Relaxed structures: Fm-3m Pt(110) on Fd-3m MgSc2S4(110)

8 cells of Pt(110) on 1 of MgSc2S4(110), with [001] along [1-10]; the film is strained by −4.5% and −4.5% in the plane and +8.9% along its normal. The learned potential PET-MAD placed the film on the substrate, for up to three pairs of terminations. DFT then relaxed up to 6 Å on each side of the interface, with the rest of the substrate held and the rest of the film rigid, and the same atoms of each slab alone.

The interface (Mg10Pt72S40Sc20), relaxed in r2SCAN+rVV10:
142
Lattice="7.5195 0 0 0 10.6342 0 0 0 44.8" pbc="T T F"
S 3.776 6.367 6.555
S 3.757 1.553 6.891
Sc 3.76 4.106 7.074
Mg 3.76 7.926 8.385
S 1.801 9.395 8.63
S 5.714 9.401 8.636
Sc 2.06 1.17 8.733
Sc 5.458 1.175 8.733
S 1.918 3.827 8.687
S 5.599 3.829 8.692
Mg -0.001 5.178 8.958
S 0.001 1.29 10.285
Sc 0 9.346 10.398
S 3.757 1.477 10.505
Sc 3.76 4.069 10.584
S 3.759 6.582 10.607
S 7.518 6.778 10.645
Mg 3.76 0 12.395
Mg 0 2.659 12.395
S 1.991 4.066 12.395
S 5.529 4.066 12.395
Sc 1.88 6.646 12.395
Sc 5.64 6.646 12.395
S 1.769 9.226 12.395
S 5.751 9.226 12.395
S 3.76 6.568 14.164
S 0 6.725 14.164
Sc 3.76 3.988 14.275
Sc 0 9.305 14.275
S 0 1.251 14.386
S 3.76 1.408 14.386
Sc 1.88 1.329 16.154
Sc 5.64 1.329 16.154
S 1.991 3.909 16.154
S 5.529 3.909 16.154
Mg 0 5.317 16.154
Mg 3.76 7.976 16.154
S 1.769 9.383 16.154
S 5.751 9.383 16.154
S 0 1.251 17.924
S 3.76 1.408 17.924
Sc 3.76 3.988 18.034
Sc 0 9.305 18.034
S 3.76 6.568 18.145
S 0 6.725 18.145
Mg 3.761 10.538 19.807
Mg 0.001 2.658 19.921
S 1.986 4.064 19.884
S 5.536 4.064 19.884
Sc 1.86 6.641 19.916
Sc 5.66 6.642 19.916
S 1.741 9.201 19.98
S 5.781 9.201 19.982
S 3.76 6.576 21.58
S 3.762 1.401 21.73
Sc 3.762 4.009 21.724
S 0.003 1.141 21.841
S 0.001 6.666 21.773
Sc 0.002 9.189 21.946
Mg 3.762 8.341 23.276
S 1.822 3.883 23.414
S 5.698 3.883 23.425
Sc 1.915 1.341 23.459
Sc 5.611 1.339 23.457
S 1.706 9.424 23.855
S 5.818 9.423 23.854
Mg 0 5.749 24.183
S 3.765 6.479 24.826
S 3.765 1.405 25.094
Sc 3.755 4.03 25.22
Pt 1.311 3.767 25.73
Pt 6.198 3.776 25.747
Pt 1.927 6.435 26.193
Pt 5.604 6.44 26.193
Pt 1.893 9.119 26.192
Pt 5.639 9.121 26.193
Pt 1.871 1.163 26.303
Pt 5.663 1.164 26.299
Pt 0.006 7.766 27.595
Pt 0.006 10.475 27.648
Pt 0.007 2.503 27.74
Pt 0.007 5.138 27.661
Pt 3.766 7.795 27.736
Pt 3.767 2.546 27.766
Pt 3.767 5.129 27.762
Pt 3.767 10.463 27.783
Pt 1.865 9.123 29.145
Pt 5.667 9.123 29.145
Pt 1.9 3.819 29.196
Pt 5.634 3.819 29.195
Pt 1.844 6.479 29.229
Pt 5.69 6.48 29.229
Pt 1.859 1.146 29.268
Pt 5.675 1.145 29.268
Pt 0.007 2.49 30.743
Pt 3.767 2.479 30.746
Pt 0.007 5.128 30.732
Pt 3.767 5.147 30.734
Pt 0.007 7.8 30.72
Pt 3.767 7.796 30.723
Pt 0.007 10.444 30.739
Pt 3.767 10.446 30.736
Pt 1.887 1.151 32.249
Pt 5.647 1.151 32.249
Pt 1.887 3.809 32.249
Pt 5.647 3.809 32.249
Pt 1.887 6.468 32.249
Pt 5.647 6.468 32.249
Pt 1.887 9.126 32.249
Pt 5.647 9.126 32.249
Pt 0.006 2.48 33.767
Pt 3.765 2.48 33.767
Pt 0.006 5.138 33.767
Pt 3.765 5.138 33.767
Pt 0.006 7.797 33.767
Pt 3.765 7.797 33.767
Pt 0.006 10.455 33.767
Pt 3.765 10.455 33.767
Pt 1.885 1.149 35.3
Pt 5.644 1.149 35.3
Pt 1.885 3.808 35.3
Pt 5.644 3.808 35.3
Pt 1.885 6.466 35.3
Pt 5.644 6.466 35.3
Pt 1.885 9.125 35.3
Pt 5.644 9.125 35.3
Pt 0.008 2.476 36.848
Pt 3.768 2.476 36.848
Pt 0.008 5.134 36.848
Pt 3.768 5.134 36.848
Pt 0.008 7.793 36.848
Pt 3.768 7.793 36.848
Pt 0.008 10.451 36.848
Pt 3.768 10.451 36.848
Pt 1.888 1.144 38.234
Pt 5.648 1.144 38.234
Pt 1.888 3.803 38.234
Pt 5.648 3.803 38.234
Pt 1.888 6.461 38.234
Pt 5.648 6.461 38.234
Pt 1.888 9.12 38.234
Pt 5.648 9.12 38.234

The strained slab of Fm-3m Pt(110) alone (Pt72), relaxed in r2SCAN+rVV10:
72
Lattice="7.5195 0 0 0 10.6342 0 0 0 25.6" pbc="T T F"
Pt 1.892 1.151 6.836
Pt 5.652 1.151 6.836
Pt 1.892 3.81 6.836
Pt 5.652 3.81 6.836
Pt 1.892 6.468 6.836
Pt 5.652 6.468 6.836
Pt 1.892 9.127 6.836
Pt 5.652 9.127 6.836
Pt 0.013 2.481 8.222
Pt 3.772 2.481 8.222
Pt 0.013 5.14 8.222
Pt 3.772 5.14 8.222
Pt 0.013 7.798 8.222
Pt 3.772 7.798 8.222
Pt 0.013 10.457 8.222
Pt 3.772 10.457 8.222
Pt 1.892 1.153 9.767
Pt 5.652 1.153 9.767
Pt 1.892 3.812 9.767
Pt 5.652 3.812 9.767
Pt 1.892 6.47 9.767
Pt 5.652 6.47 9.767
Pt 1.892 9.129 9.767
Pt 5.652 9.129 9.767
Pt 0.012 2.484 11.282
Pt 3.772 2.484 11.282
Pt 0.012 5.142 11.282
Pt 3.772 5.142 11.282
Pt 0.012 7.801 11.282
Pt 3.772 7.801 11.282
Pt 0.012 10.459 11.282
Pt 3.772 10.459 11.282
Pt 1.892 1.155 12.8
Pt 5.652 1.155 12.8
Pt 1.892 3.814 12.8
Pt 5.652 3.814 12.8
Pt 1.892 6.472 12.8
Pt 5.652 6.472 12.8
Pt 1.892 9.131 12.8
Pt 5.652 9.131 12.8
Pt 0.011 2.484 14.319
Pt 3.771 2.484 14.319
Pt 0.011 5.143 14.319
Pt 3.771 5.143 14.319
Pt 0.011 7.801 14.319
Pt 3.771 7.801 14.319
Pt 0.011 10.46 14.319
Pt 3.771 10.46 14.319
Pt 1.89 1.154 15.852
Pt 5.65 1.154 15.852
Pt 1.89 3.812 15.852
Pt 5.65 3.812 15.852
Pt 1.89 6.471 15.852
Pt 5.65 6.471 15.852
Pt 1.89 9.13 15.852
Pt 5.65 9.13 15.852
Pt 0.013 2.48 17.399
Pt 3.773 2.48 17.399
Pt 0.013 5.138 17.399
Pt 3.773 5.138 17.399
Pt 0.013 7.797 17.399
Pt 3.773 7.797 17.399
Pt 0.013 10.456 17.399
Pt 3.773 10.456 17.399
Pt 1.893 1.149 18.786
Pt 5.653 1.149 18.786
Pt 1.893 3.807 18.786
Pt 5.653 3.807 18.786
Pt 1.893 6.466 18.786
Pt 5.653 6.466 18.786
Pt 1.893 9.124 18.786
Pt 5.653 9.124 18.786
